Relaxed structures from a DFT study of interstitial H in amorphous In-Ga-Zn oxide (In:Ga:Zn = 1:1:4)

They can include metastable forms and reference structures, such as a clean host or a free molecule. Learned potentials proposed many of the starting structures, and made any amorphous part.

A periodic cell (Ga12HIn12O84Zn48, charge -1), relaxed in r2SCAN:
157
Lattice="12.5053 0 0 0 12.5053 0 0 0 12.5053" pbc="T T T"
O 0.468 7.84 0.042
O 1.167 1.872 0.177
Zn 11.129 7.313 0.371
Ga 3.694 5.145 0.617
In 7.782 5.399 0.609
O 9.911 5.689 0.558
Zn 3.496 8.478 0.578
O 5.287 11.24 0.595
O 10.486 12.127 0.744
O 5.459 8.066 0.825
Zn 6.527 9.77 0.853
O 1.781 5.214 1.024
O 6.058 2.74 1.118
Ga 7.481 1.608 1.193
In 10.811 1.758 1.194
O 0.488 11.1 1.21
Zn 0.847 9.238 1.333
Zn 1.2 3.409 1.389
Zn 1.301 0.395 1.497
O 8.959 2.607 1.692
O 3.109 0.578 2.023
O 11.798 3.523 2.083
O 2.34 8.215 2.132
Zn 10.688 5.075 2.278
Zn 1.174 6.572 2.295
O 11.71 6.766 2.298
In 3.974 11.203 2.271
O 4.287 5.187 2.419
O 7.042 5.819 2.462
Zn 5.431 6.943 2.481
H 7.149 11.986 2.531
Zn 5.873 3.992 2.577
O 7.134 10.085 2.638
O 7.325 0.435 2.709
O 12.238 0.878 2.652
In 11.502 11.407 2.803
O 1.867 3.194 3.339
O 12.094 9.341 3.277
Zn 8.786 3.201 3.612
Ga 11.027 7.836 3.642
O 9.188 8.037 3.576
Zn 2.966 1.559 3.688
Ga 8.531 9.76 3.779
O 9.681 11.196 3.783
O 6.906 3.122 3.946
O 9.58 4.97 3.887
In 12.316 2.737 3.957
Zn 3.022 4.698 3.96
Zn 8.16 6.307 3.988
Zn 3.014 8.164 3.955
Zn 5.752 9.827 4.043
O 4.989 7.968 4.092
Zn 6.089 1.201 4.233
O 10.095 1.892 4.216
O 1.853 6.386 4.211
Zn 8.873 0.379 4.251
O 4.51 2.259 4.615
O 5.356 11.723 4.642
Zn 0.65 9.637 4.957
O 2.486 0.279 5.172
O 11.393 6.908 5.181
O 2.602 9.6 5.224
O 12.284 11.363 5.241
O 7.447 9.886 5.306
Zn 5.852 3.956 5.391
O 12.238 4.419 5.447
Zn 3.628 11.247 5.39
O 4.178 5.12 5.529
O 6.913 5.768 5.455
O 7.503 0.716 5.61
Ga 0.595 6.21 5.585
Zn 10.32 4.984 5.736
O 12.445 1.778 5.785
Zn 5.167 6.879 5.763
Ga 0.858 0.19 5.99
Zn 10.522 1.815 6.143
O 9.98 9.284 6.337
Zn 4.068 1.902 6.434
O 0.712 8.206 6.355
Zn 10.752 11.079 6.492
In 6.486 11.609 6.561
O 9.424 3.323 6.783
Ga 8.264 9.094 6.841
Zn 11.298 8.02 6.875
O 9.877 0.249 7.048
O 5.964 2.904 7.049
O 2.42 2.952 6.986
Zn 0.478 3.363 7.037
Zn 3.08 4.76 7.092
Ga 7.685 6.055 7.115
O 9.51 6.23 7.059
O 4.702 10.483 7.058
O 7.034 7.788 7.22
O 1.25 5.65 7.298
In 2.488 8.842 7.291
In 7.842 1.889 7.393
O 4.238 7.663 7.361
O 1.015 0.204 7.796
O 4.008 0.794 8.025
O 7.409 10.263 7.98
O 6.8 0.32 8.43
Zn 2.223 1.55 8.388
In 5.681 9.001 8.43
O 11.356 10.765 8.352
Zn 10.153 3.568 8.62
O 7.029 5.198 8.567
Zn 3.855 11.461 8.564
O 11.976 2.964 8.654
Zn 5.591 3.908 8.672
O 11.744 7.509 8.778
O 2.312 10.341 8.763
O 3.889 4.859 8.914
Ga 0.773 6.459 8.923
Zn 9.968 6.687 8.927
In 10.36 0.186 9.085
Zn 0.582 11.385 9.1
O 9.075 1.961 9.229
Zn 3.871 6.759 9.181
O 2.123 7.701 9.26
O 9.07 8.344 9.434
Zn 5.266 1.021 9.526
Zn 7.409 11.309 9.654
O 9.879 5.049 9.856
In 10.876 9.429 9.896
O 5.392 10.734 9.867
O 5.295 7.705 10.045
O 2.056 2.359 10.091
O 6.04 2.678 10.155
Zn 7.904 5.339 10.2
O 9.289 11.328 10.23
Zn 2.676 4.177 10.274
O 1.039 5.305 10.347
O 12.016 0.279 10.413
Zn 1.89 9.284 10.482
In 0.059 2.295 10.597
O 0.16 10.179 10.735
Zn 7.938 2.155 10.771
O 4.011 0.354 10.954
Ga 8.518 8.475 11.231
O 7.552 6.91 11.547
Ga 4.476 11.142 11.471
O 8.073 3.98 11.612
Zn 10.116 4.332 11.657
Ga 5.534 7.044 11.724
Zn 2.934 1.675 11.816
O 10.995 2.704 11.841
O 3.138 9.875 11.813
Zn 5.555 3.363 11.87
Zn 1.469 6.396 11.871
O 10.245 8.65 11.854
O 7.703 9.984 11.869
O 3.564 3.628 12.014
O 3.483 6.714 12.047
Zn 11.999 11.541 12.006
O 7.829 0.769 12.118
Zn 8.904 11.616 12.145
O 5.65 5.312 12.439

A periodic cell (Ga12HIn12O84Zn48, charge -1), relaxed in HSE06:
157
Lattice="12.5053 0 0 0 12.5053 0 0 0 12.5053" pbc="T T T"
O 0.458 7.813 0.059
O 1.171 1.861 0.193
Zn 11.117 7.308 0.384
Ga 3.694 5.146 0.608
In 7.782 5.43 0.594
O 9.903 5.685 0.568
Zn 3.499 8.478 0.556
O 5.272 11.237 0.59
O 10.485 12.13 0.737
O 5.456 8.063 0.813
Zn 6.514 9.772 0.864
O 1.786 5.207 1.023
O 6.068 2.735 1.116
Ga 7.486 1.606 1.202
In 10.819 1.764 1.193
O 0.478 11.1 1.183
Zn 0.846 9.242 1.307
Zn 1.192 3.405 1.4
Zn 1.293 0.393 1.51
O 8.973 2.577 1.706
O 3.091 0.543 2.065
O 11.795 3.517 2.106
O 2.336 8.227 2.111
Zn 10.692 5.078 2.29
Zn 1.169 6.584 2.277
O 11.701 6.774 2.311
In 3.975 11.187 2.269
O 4.291 5.18 2.403
O 7.05 5.821 2.445
Zn 5.431 6.934 2.464
H 7.15 11.987 2.544
O 12.209 0.86 2.647
Zn 5.887 3.992 2.563
O 7.136 10.091 2.645
O 7.324 0.433 2.714
In 11.457 11.397 2.714
O 1.857 3.179 3.349
O 12.075 9.367 3.276
Zn 8.788 3.197 3.618
Ga 11.028 7.851 3.647
O 9.192 8.044 3.58
Zn 2.969 1.554 3.704
Ga 8.533 9.762 3.775
O 9.685 11.193 3.752
O 6.904 3.13 3.947
Zn 3.014 4.706 3.941
O 9.574 4.969 3.891
Zn 3.023 8.195 3.924
In 12.309 2.724 3.963
Zn 8.154 6.301 3.984
Zn 5.762 9.823 4.05
O 4.989 7.958 4.08
Zn 8.884 0.374 4.249
O 10.094 1.893 4.235
O 1.848 6.387 4.193
Zn 6.105 1.199 4.251
O 4.519 2.244 4.626
O 5.368 11.717 4.676
Zn 0.651 9.659 4.952
O 2.502 0.302 5.236
O 11.404 6.919 5.178
O 2.607 9.605 5.216
O 7.464 9.884 5.305
O 12.309 11.362 5.31
Zn 5.847 3.938 5.404
O 12.234 4.421 5.441
Zn 3.63 11.25 5.392
O 4.169 5.102 5.52
O 6.907 5.776 5.464
O 7.519 0.701 5.622
Ga 0.597 6.21 5.567
Zn 10.319 4.974 5.735
Zn 5.152 6.858 5.741
O 12.446 1.781 5.784
Ga 0.861 0.201 6.026
Zn 10.524 1.804 6.157
O 0.728 8.21 6.343
Zn 4.016 1.872 6.423
O 9.988 9.285 6.353
Zn 10.77 11.074 6.52
In 6.49 11.603 6.561
O 9.414 3.303 6.795
Ga 8.272 9.102 6.839
Zn 11.32 8.029 6.866
O 2.409 2.95 7.008
Zn 0.47 3.368 7.034
O 9.89 0.241 7.069
O 5.983 2.901 7.06
Zn 3.076 4.752 7.089
Ga 7.682 6.06 7.118
O 9.506 6.211 7.057
O 4.719 10.47 7.066
O 7.06 7.796 7.238
O 1.254 5.661 7.279
O 4.247 7.669 7.343
In 2.499 8.838 7.267
In 7.839 1.882 7.393
O 0.986 0.24 7.831
O 3.997 0.788 8.036
O 7.405 10.261 7.971
O 6.789 0.319 8.412
Zn 2.228 1.554 8.414
In 5.69 8.995 8.417
O 11.331 10.75 8.39
Zn 10.138 3.555 8.629
O 7.026 5.219 8.575
Zn 3.868 11.447 8.56
O 11.973 2.998 8.664
Zn 5.605 3.914 8.672
O 2.302 10.345 8.713
O 11.756 7.504 8.77
O 3.892 4.861 8.906
Ga 0.794 6.469 8.902
Zn 9.985 6.675 8.911
In 10.328 0.161 9.099
Zn 0.565 11.377 9.082
O 9.064 1.945 9.233
Zn 3.884 6.764 9.16
O 2.137 7.711 9.23
Zn 5.261 1.033 9.52
O 9.1 8.333 9.456
Zn 7.391 11.317 9.634
O 9.866 5.049 9.859
In 10.906 9.386 9.905
O 5.388 10.731 9.868
O 5.297 7.712 10.036
O 2.027 2.373 10.109
O 6.04 2.681 10.159
Zn 7.904 5.346 10.206
O 9.25 11.335 10.238
Zn 2.676 4.183 10.266
O 1.058 5.331 10.328
O 11.977 0.287 10.412
Zn 1.915 9.307 10.438
In 0.037 2.286 10.579
O 0.171 10.172 10.724
Zn 7.929 2.158 10.775
O 4.004 0.357 10.953
Ga 8.534 8.485 11.24
O 7.557 6.924 11.546
Ga 4.473 11.151 11.467
O 8.069 3.989 11.626
Zn 10.106 4.331 11.659
Ga 5.536 7.05 11.713
Zn 2.923 1.687 11.809
O 3.141 9.878 11.794
O 11.03 2.729 11.865
Zn 5.562 3.373 11.876
Zn 1.473 6.391 11.871
O 10.258 8.657 11.861
O 7.719 9.967 11.909
O 3.574 3.635 12.006
O 3.487 6.71 12.041
Zn 12 11.545 11.983
O 7.828 0.777 12.128
Zn 8.884 11.617 12.148
O 5.658 5.325 12.43
